Relaxed structures from a DFT study of these cases:
- the reaction HfBr2* + F* + HBr(g) → HfBr3* + HF(g) at a top Hf atom (originally bonded to 5 F and 1 O) on amorphous HfO2 with 6.7 F per nm²
- the reaction HfBr3* + F* → Hf vacancy + HfFBr3(g) at a top Hf atom (originally bonded to 5 F and 1 O) on amorphous HfO2 with 6.7 F per nm²
- the reaction Hf* + 4 F* → Hf vacancy + HfF4(g) at a top Hf atom (originally bonded to 5 F and 1 O) on amorphous HfO2 with 6.7 F per nm²
- the reaction Hf* + 4 F* + 3 HBr(g) → Hf vacancy + HfFBr3(g) + 3 HF(g) at a top Hf atom (originally bonded to 5 F and 1 O) on amorphous HfO2 with 6.7 F per nm²
- the reaction HfBr2* + F* + SiBr4(g) → HfBr3* + SiFBr3(g) at a top Hf atom (originally bonded to 5 F and 1 O) on amorphous HfO2 with 6.7 F per nm²
- the reaction Hf* + 4 F* + 3 SiBr4(g) → Hf vacancy + HfFBr3(g) + 3 SiFBr3(g) at a top Hf atom (originally bonded to 5 F and 1 O) on amorphous HfO2 with 6.7 F per nm²
- a top Hf atom (originally bonded to 5 F and 1 O) carrying 2 Br (the surface has 2 F fewer) on amorphous HfO2 with 6.7 F per nm²
- a top Hf atom (originally bonded to 5 F and 1 O) carrying 3 Br (the surface has 3 F fewer) on amorphous HfO2 with 6.7 F per nm²

They can include metastable forms and reference structures, such as a clean host or a free molecule. Learned potentials proposed many of the starting structures, and made any amorphous part.

A slab (Br3F5H6Hf28O55), relaxed in r2SCAN+rVV10 with the first 49 atoms held:
97
Lattice="11.0452 0 0 -0.3012 10.8186 0 0 0 32.5" pbc="T T F"
H 3.936 6.808 6
O 4.147 7.473 6.655
H 0.503 1.544 7.021
H 2.618 3.776 7.005
O 1.034 0.885 7.479
O 1.971 3.436 7.627
H 6.892 8.544 7.691
O 1.544 9.102 7.869
O 9.528 8.735 8.066
Hf 3.057 7.979 8.209
H 4.377 10.627 8.22
O 2.018 6.307 8.3
O 4.565 9.685 8.312
O 6.901 8.257 8.61
Hf -0.088 9.996 8.559
O 10.165 4.413 8.75
Hf 2.333 1.742 8.914
O 4.261 1.958 8.916
Hf 1.026 4.792 8.981
H 6.879 6.044 8.958
O 9.872 0.572 9.287
O 6.962 5.309 9.578
O 7.571 2.533 9.751
Hf 8.725 8.243 9.782
O 1.72 0.124 9.932
Hf 5.617 9.168 10.042
O 1.548 3.061 10.13
Hf 8.717 4.309 10.109
O 3.958 7.954 10.117
Hf 5.618 2.347 10.356
O 9.403 6.454 10.389
O 10.53 9.066 10.431
O 5.564 0.263 10.567
Hf 8.797 1.012 10.78
O 7.66 9.826 10.836
O 0.983 5.385 10.872
O 5.046 4.194 10.951
O 6.887 7.56 10.973
O 9.74 2.813 11.216
Hf 6.206 5.764 11.69
O 1.466 8.172 11.661
Hf 0.733 10.249 11.7
Hf -0.152 6.857 11.828
Hf 0.517 3.438 11.92
O 7.726 4.499 11.956
O 4.279 2.079 12.061
O 6.846 1.814 12.203
Hf 3.387 7.977 12.179
O 5.192 9.052 12.168
O 9.946 0.192 12.263
O 0.982 1.502 12.356
O 4.178 6.135 12.364
Hf 5.18 0.322 12.647
O 10.296 5.044 12.598
O 2.766 10.186 12.575
Hf 7.389 8.692 12.747
Hf 4.043 3.95 12.824
O 9.397 8.112 12.819
O 2.062 4.111 13.215
O 6.825 6.836 13.403
O 6.722 10.456 13.496
Hf 7.402 3.175 13.605
O 5.775 4.368 13.659
O 0.404 9.911 13.721
O 0.403 6.861 13.932
Hf 10.727 1.059 13.995
O -0.061 3.144 14.219
O 2.983 8.095 14.243
O 8.798 1.765 14.347
O 4.443 0.109 14.532
Hf 10.296 5.148 14.581
O 3.772 2.756 14.662
O 8.315 4.738 14.719
Hf 2.218 10.082 14.746
Hf 10.137 8.61 14.777
O 6.408 1.861 14.935
O 7.836 8.672 14.929
O 1.519 1.193 15.049
Hf 1.866 3.275 15.129
Hf 7.797 0.197 15.18
Hf 7.48 6.59 15.253
Hf 1.932 6.828 15.417
O 9.516 10.507 15.354
O 3.398 5.318 15.527
O 9.473 6.82 15.613
O 0.855 5.023 15.795
O 0.933 8.633 15.82
Hf 4.696 1.54 15.924
F 5.515 7.062 15.946
F 3.059 10.783 16.613
F 6.413 0.159 16.714
F 5.35 3.444 16.739
F 6.873 5.43 16.86
Hf 4.748 5.385 16.965
Br 2.645 2.813 17.659
Br 2.951 7.278 17.829
Br 5.052 5.115 19.474

A slab (Br3F5H6Hf28O55), relaxed in r2SCAN+rVV10 with the first 49 atoms held:
97
Lattice="11.0452 0 0 -0.3012 10.8186 0 0 0 32.5" pbc="T T F"
H 3.936 6.808 6
O 4.147 7.473 6.655
H 0.503 1.544 7.021
H 2.618 3.776 7.005
O 1.034 0.885 7.479
O 1.971 3.436 7.627
H 6.892 8.544 7.691
O 1.544 9.102 7.869
O 9.528 8.735 8.066
Hf 3.057 7.979 8.209
H 4.377 10.627 8.22
O 2.018 6.307 8.3
O 4.565 9.685 8.312
O 6.901 8.257 8.61
Hf -0.088 9.996 8.559
O 10.165 4.413 8.75
Hf 2.333 1.742 8.914
O 4.261 1.958 8.916
Hf 1.026 4.792 8.981
H 6.879 6.044 8.958
O 9.872 0.572 9.287
O 6.962 5.309 9.578
O 7.571 2.533 9.751
Hf 8.725 8.243 9.782
O 1.72 0.124 9.932
Hf 5.617 9.168 10.042
O 1.548 3.061 10.13
Hf 8.717 4.309 10.109
O 3.958 7.954 10.117
Hf 5.618 2.347 10.356
O 9.403 6.454 10.389
O 10.53 9.066 10.431
O 5.564 0.263 10.567
Hf 8.797 1.012 10.78
O 7.66 9.826 10.836
O 0.983 5.385 10.872
O 5.046 4.194 10.951
O 6.887 7.56 10.973
O 9.74 2.813 11.216
Hf 6.206 5.764 11.69
O 1.466 8.172 11.661
Hf 0.733 10.249 11.7
Hf -0.152 6.857 11.828
Hf 0.517 3.438 11.92
O 7.726 4.499 11.956
O 4.279 2.079 12.061
O 6.846 1.814 12.203
Hf 3.387 7.977 12.179
O 5.192 9.052 12.168
O 9.946 0.18 12.268
O 0.981 1.495 12.355
O 4.183 6.137 12.355
Hf 5.173 0.32 12.648
O 10.292 5.048 12.596
O 2.767 10.194 12.578
Hf 7.395 8.71 12.74
Hf 4.051 3.959 12.835
O 9.403 8.109 12.804
O 2.062 4.076 13.186
O 6.805 6.855 13.43
O 6.719 10.464 13.493
Hf 7.414 3.176 13.6
O 5.793 4.356 13.623
O 0.418 9.902 13.732
O 0.377 6.88 13.941
Hf 10.736 1.057 13.997
O -0.073 3.147 14.202
O 2.968 8.095 14.231
O 8.808 1.751 14.341
O 4.468 0.052 14.546
Hf 10.268 5.153 14.574
O 3.785 2.729 14.714
O 8.302 4.731 14.749
Hf 10.133 8.601 14.768
Hf 2.228 10.078 14.754
O 6.424 1.87 14.937
O 7.9 8.71 14.877
O 1.519 1.203 15.06
Hf 1.857 3.283 15.096
Hf 7.833 0.178 15.174
O 3.398 5.272 15.308
Hf 7.437 6.605 15.265
Hf 1.921 6.818 15.416
O 9.552 10.512 15.373
O 9.43 6.822 15.62
O 0.838 5.035 15.754
Hf 4.753 1.505 15.923
O 0.986 8.619 15.857
F 6.371 5.219 16.408
F 3.354 0.061 16.646
Br 5.399 7.826 16.587
F 6.477 0.184 16.729
Hf 4.381 5.202 17.031
F 5.183 3.237 17.057
F 2.724 6.582 17.321
Br 2.414 3.178 17.72
Br 4.768 5.49 19.514

A slab (Br3F5H6Hf28O55), relaxed in r2SCAN+rVV10 with the first 49 atoms held:
97
Lattice="11.0452 0 0 -0.3012 10.8186 0 0 0 32.5" pbc="T T F"
H 3.936 6.808 6
O 4.147 7.473 6.655
H 0.503 1.544 7.021
H 2.618 3.776 7.005
O 1.034 0.885 7.479
O 1.971 3.436 7.627
H 6.892 8.544 7.691
O 1.544 9.102 7.869
O 9.528 8.735 8.066
Hf 3.057 7.979 8.209
H 4.377 10.627 8.22
O 2.018 6.307 8.3
O 4.565 9.685 8.312
O 6.901 8.257 8.61
Hf -0.088 9.996 8.559
O 10.165 4.413 8.75
Hf 2.333 1.742 8.914
O 4.261 1.958 8.916
Hf 1.026 4.792 8.981
H 6.879 6.044 8.958
O 9.872 0.572 9.287
O 6.962 5.309 9.578
O 7.571 2.533 9.751
Hf 8.725 8.243 9.782
O 1.72 0.124 9.932
Hf 5.617 9.168 10.042
O 1.548 3.061 10.13
Hf 8.717 4.309 10.109
O 3.958 7.954 10.117
Hf 5.618 2.347 10.356
O 9.403 6.454 10.389
O 10.53 9.066 10.431
O 5.564 0.263 10.567
Hf 8.797 1.012 10.78
O 7.66 9.826 10.836
O 0.983 5.385 10.872
O 5.046 4.194 10.951
O 6.887 7.56 10.973
O 9.74 2.813 11.216
Hf 6.206 5.764 11.69
O 1.466 8.172 11.661
Hf 0.733 10.249 11.7
Hf -0.152 6.857 11.828
Hf 0.517 3.438 11.92
O 7.726 4.499 11.956
O 4.279 2.079 12.061
O 6.846 1.814 12.203
Hf 3.387 7.977 12.179
O 5.192 9.052 12.168
O 9.953 0.198 12.262
O 0.987 1.506 12.353
O 4.177 6.136 12.362
Hf 5.188 0.322 12.644
O 10.284 5.043 12.598
O 2.769 10.184 12.58
Hf 7.389 8.685 12.744
Hf 4.037 3.946 12.81
O 9.402 8.125 12.815
O 2.059 4.121 13.221
O 6.853 6.834 13.395
O 6.724 10.454 13.499
Hf 7.398 3.185 13.6
O 5.768 4.356 13.627
O 0.409 9.917 13.723
O 0.41 6.853 13.922
Hf 10.74 1.071 13.997
O -0.056 3.152 14.221
O 2.963 8.076 14.244
O 8.803 1.78 14.343
O 4.446 0.115 14.529
Hf 10.264 5.148 14.585
O 3.782 2.774 14.672
Hf 2.219 10.094 14.745
O 8.269 4.748 14.792
Hf 10.132 8.625 14.769
O 6.41 1.869 14.927
O 7.826 8.671 14.937
O 1.534 1.201 15.042
Hf 1.867 3.328 15.144
Hf 7.8 0.218 15.175
Hf 7.495 6.623 15.283
O 9.512 10.517 15.349
Hf 1.888 6.846 15.425
O 3.226 5.21 15.62
O 9.501 6.839 15.587
F 5.457 6.594 15.697
O 0.775 5.031 15.831
O 0.912 8.637 15.829
Hf 4.697 1.544 15.914
F 3.068 10.765 16.605
F 6.419 0.174 16.711
F 5.449 3.467 16.763
Hf 4.57 5.274 17.075
Br 2.687 2.715 17.658
Br 3.149 7.508 17.719
Br 7.175 5.979 17.892
F 4.315 4.972 18.933

A slab (Br3F5H6Hf28O55), relaxed in r2SCAN+rVV10 with the first 49 atoms held:
97
Lattice="11.0452 0 0 -0.3012 10.8186 0 0 0 32.5" pbc="T T F"
H 3.936 6.808 6
O 4.147 7.473 6.655
H 0.503 1.544 7.021
H 2.618 3.776 7.005
O 1.034 0.885 7.479
O 1.971 3.436 7.627
H 6.892 8.544 7.691
O 1.544 9.102 7.869
O 9.528 8.735 8.066
Hf 3.057 7.979 8.209
H 4.377 10.627 8.22
O 2.018 6.307 8.3
O 4.565 9.685 8.312
O 6.901 8.257 8.61
Hf -0.088 9.996 8.559
O 10.165 4.413 8.75
Hf 2.333 1.742 8.914
O 4.261 1.958 8.916
Hf 1.026 4.792 8.981
H 6.879 6.044 8.958
O 9.872 0.572 9.287
O 6.962 5.309 9.578
O 7.571 2.533 9.751
Hf 8.725 8.243 9.782
O 1.72 0.124 9.932
Hf 5.617 9.168 10.042
O 1.548 3.061 10.13
Hf 8.717 4.309 10.109
O 3.958 7.954 10.117
Hf 5.618 2.347 10.356
O 9.403 6.454 10.389
O 10.53 9.066 10.431
O 5.564 0.263 10.567
Hf 8.797 1.012 10.78
O 7.66 9.826 10.836
O 0.983 5.385 10.872
O 5.046 4.194 10.951
O 6.887 7.56 10.973
O 9.74 2.813 11.216
Hf 6.206 5.764 11.69
O 1.466 8.172 11.661
Hf 0.733 10.249 11.7
Hf -0.152 6.857 11.828
Hf 0.517 3.438 11.92
O 7.726 4.499 11.956
O 4.279 2.079 12.061
O 6.846 1.814 12.203
Hf 3.387 7.977 12.179
O 5.192 9.052 12.168
O 9.956 0.191 12.262
O 0.985 1.502 12.353
O 4.176 6.137 12.362
Hf 5.175 0.318 12.64
O 10.287 5.04 12.601
O 2.776 10.192 12.581
Hf 7.386 8.69 12.748
Hf 4.039 3.948 12.817
O 9.4 8.125 12.818
O 2.055 4.107 13.201
O 6.845 6.838 13.398
O 6.714 10.458 13.513
Hf 7.401 3.186 13.601
O 5.773 4.361 13.632
O 0.416 9.903 13.728
O 0.407 6.858 13.913
Hf 10.744 1.064 13.996
O -0.052 3.148 14.234
O 2.977 8.086 14.234
O 8.807 1.775 14.33
O 4.46 0.129 14.536
O 3.781 2.74 14.648
Hf 10.276 5.146 14.587
Hf 2.233 10.106 14.749
O 8.28 4.75 14.781
Hf 10.136 8.62 14.769
O 7.84 8.668 14.933
O 1.542 1.184 15.031
O 6.433 1.909 14.988
Hf 1.878 3.324 15.134
Hf 7.804 0.223 15.181
Hf 7.501 6.619 15.28
Hf 1.9 6.854 15.404
O 9.517 10.514 15.352
O 3.247 5.146 15.495
O 9.503 6.835 15.587
F 5.432 6.739 15.713
O 0.8 5.044 15.829
Hf 4.699 1.562 15.922
O 0.946 8.613 15.852
F 3.083 10.742 16.606
F 6.424 0.156 16.711
F 5.311 3.584 16.767
Hf 4.479 5.425 16.996
F 3.161 7.125 17.042
Br 2.638 2.669 17.64
Br 7.156 5.916 17.841
Br 3.951 5.437 19.455
